Relaxed structures from a DFT study of the gas-phase reaction MoF6 + Si(NH2)3 → MoF5 + SiF(NH2)3; second reactant: a molecular model of a K centre, surface modeled: silicon nitride

They can include metastable forms and fragments. Learned potentials proposed many of the starting structures.

The products' complex (6 F, 6 H, 1 Mo, 3 N and 1 Si atoms, doublet), relaxed in ωB97X-D3(BJ):
17
pbc="F F F"
Mo -0.825 0.932 1.847
F -2.069 1.713 2.964
F -0.812 -0.764 2.508
F -0.438 2.367 0.776
F -2.185 0.456 0.62
F -0.465 -2.114 -0.347
F 0.586 1.414 2.99
N 1.531 -1.412 -1.886
H 2.04 -0.856 -2.552
H 1.859 -2.361 -1.82
Si 0.242 -0.826 -0.964
N -0.649 0.285 -1.852
H -0.808 0.135 -2.836
H -1.391 0.811 -1.413
N 0.745 0.027 0.528
H 1.372 0.797 0.302
H 1.267 -0.603 1.135
